Relaxed crystal structures

Fe3AlTe2 (P63/mmc), relaxed in PBEsol:
{"group": "P6_3/mmc", "cell": {"a": 4.005, "c": 16.096}, "sites": [["Fe", "4e", 0, 0, 0.6762], ["Fe", "2c", "2/3", "1/3", 0.75], ["Al", "2d", "1/3", "2/3", 0.75], ["Te", "4f", "2/3", "1/3", 0.5954]]}

NiFe2AlTe2 (P63/mmc), relaxed in r2SCAN:
{"group": "P6_3/mmc", "cell": {"a": 4.103, "c": 16.707}, "sites": [["Fe", "4e", 0, 0, 0.676], ["Ni", "2c", "2/3", "1/3", 0.75], ["Al", "2d", "1/3", "2/3", 0.75], ["Te", "4f", "2/3", "1/3", 0.5997]]}

NiFe2Al2Te3 (P-3m1), relaxed in r2SCAN:
{"group": "P-3m1", "cell": {"a": 4.105, "c": 25.56}, "sites": [["Fe", "2c", 0, 0, 0.1153], ["Fe", "2c", 0, 0, 0.212], ["Ni", "2d", "1/3", "2/3", 0.1636], ["Al", "2d", "2/3", "1/3", 0.1637], ["Al", "2c", 0, 0, 0.4501], ["Te", "2d", "1/3", "2/3", 0.0654], ["Te", "2d", "1/3", "2/3", 0.2618], ["Te", "2d", "2/3", "1/3", 0.401]]}

Fe2Al3Te2 (P2/m), relaxed in r2SCAN:
{"group": "P2/m", "cell": {"a": 7.255, "b": 4.095, "c": 10.122, "beta": 90.19}, "sites": [["Fe", "2m", 0.3216, 0, 0.9455], ["Fe", "2n", 0.1703, 0.5, 0.0443], ["Al", "1a", 0, 0, 0], ["Al", "1e", 0.5, 0.5, 0], ["Al", "2m", 0.3463, 0, 0.1786], ["Al", "2n", 0.1653, 0.5, 0.8079], ["Te", "2m", 0.3356, 0, 0.6719], ["Te", "2n", 0.1699, 0.5, 0.317]]}

Fe2Al2SiTe2 (P-3m1), relaxed in r2SCAN:
{"group": "P-3m1", "cell": {"a": 4.04, "c": 10.206}, "sites": [["Fe", "2d", "1/3", "2/3", 0.0504], ["Si", "1a", 0, 0, 0], ["Al", "2d", "2/3", "1/3", 0.1861], ["Te", "2d", "1/3", "2/3", 0.324]]}

Fe6Al8Si3Te8 (P2/c), relaxed in r2SCAN:
{"group": "P2/c", "cell": {"a": 39.631, "b": 4.093, "c": 6.932, "beta": 90.29}, "sites": [["Fe", "4g", 0.0129, 0.2277, 0.4136], ["Fe", "4g", 0.2443, 0.2174, 0.0864], ["Fe", "4g", 0.2704, 0.2363, 0.4151], ["Al", "4g", 0.0479, 0.265, 0.0766], ["Al", "4g", 0.2093, 0.263, 0.4239], ["Al", "4g", 0.3051, 0.2656, 0.0769], ["Al", "4g", 0.4677, 0.2501, 0.7507], ["Si", "2e", 0, 0.7264, 0.25], ["Si", "4g", 0.2557, 0.2747, 0.7512], ["Te", "4g", 0.0834, 0.2459, 0.4161], ["Te", "4g", 0.1739, 0.2493, 0.0855], ["Te", "4g", 0.3406, 0.2435, 0.4164], ["Te", "4g", 0.4354, 0.2498, 0.0856]]}

KFe2Al3Te2 (P2/c), relaxed in r2SCAN:
{"group": "P2/c", "cell": {"a": 11.569, "b": 4.277, "c": 7.145, "beta": 91.05}, "sites": [["K", "2e", 0, 0.2387, 0.25], ["Fe", "4g", 0.4501, 0.279, 0.5885], ["Al", "2f", 0.5, 0.2232, 0.25], ["Al", "4g", 0.348, 0.2145, 0.9292], ["Te", "4g", 0.2142, 0.262, 0.5972]]}

Fe2GaAl2Te2 (P-3m1), relaxed in r2SCAN:
{"group": "P-3m1", "cell": {"a": 4.152, "c": 10.127}, "sites": [["Fe", "2d", "1/3", "2/3", 0.0443], ["Ga", "1a", 0, 0, 0], ["Al", "2d", "2/3", "1/3", 0.1897], ["Te", "2d", "1/3", "2/3", 0.3236]]}

Fe2Al2SiTe2 (R-3m), relaxed in r2SCAN:
{"group": "R-3m", "cell": {"a": 4.041, "c": 30.559}, "sites": [["Fe", "6c", 0, 0, 0.3165], ["Si", "3a", 0, 0, 0], ["Al", "6c", 0, 0, 0.3955], ["Te", "6c", 0, 0, 0.2251]]}

Fe2Al2SiTe2 (C2/m), relaxed in r2SCAN:
{"group": "C2/m", "cell": {"a": 6.871, "b": 4.084, "c": 10.499, "beta": 102.95}, "sites": [["Fe", "4i", 0.3281, 0, 0.9428], ["Al", "4i", 0.3829, 0, 0.1826], ["Si", "2a", 0, 0, 0], ["Te", "4i", 0.2314, 0, 0.6759]]}

Fe2Al2SiTe2 (P21/m), relaxed in r2SCAN:
{"group": "P2_1/m", "cell": {"a": 6.987, "b": 4.01, "c": 10.232, "beta": 90.12}, "sites": [["Fe", "2e", 0.0788, 0.25, 0.46], ["Fe", "2e", 0.4064, 0.25, 0.5674], ["Al", "2e", 0.0909, 0.25, 0.6967], ["Al", "2e", 0.4307, 0.25, 0.3266], ["Si", "2e", 0.7276, 0.25, 0.4978], ["Te", "2e", 0.0945, 0.25, 0.1845], ["Te", "2e", 0.4188, 0.25, 0.8313]]}
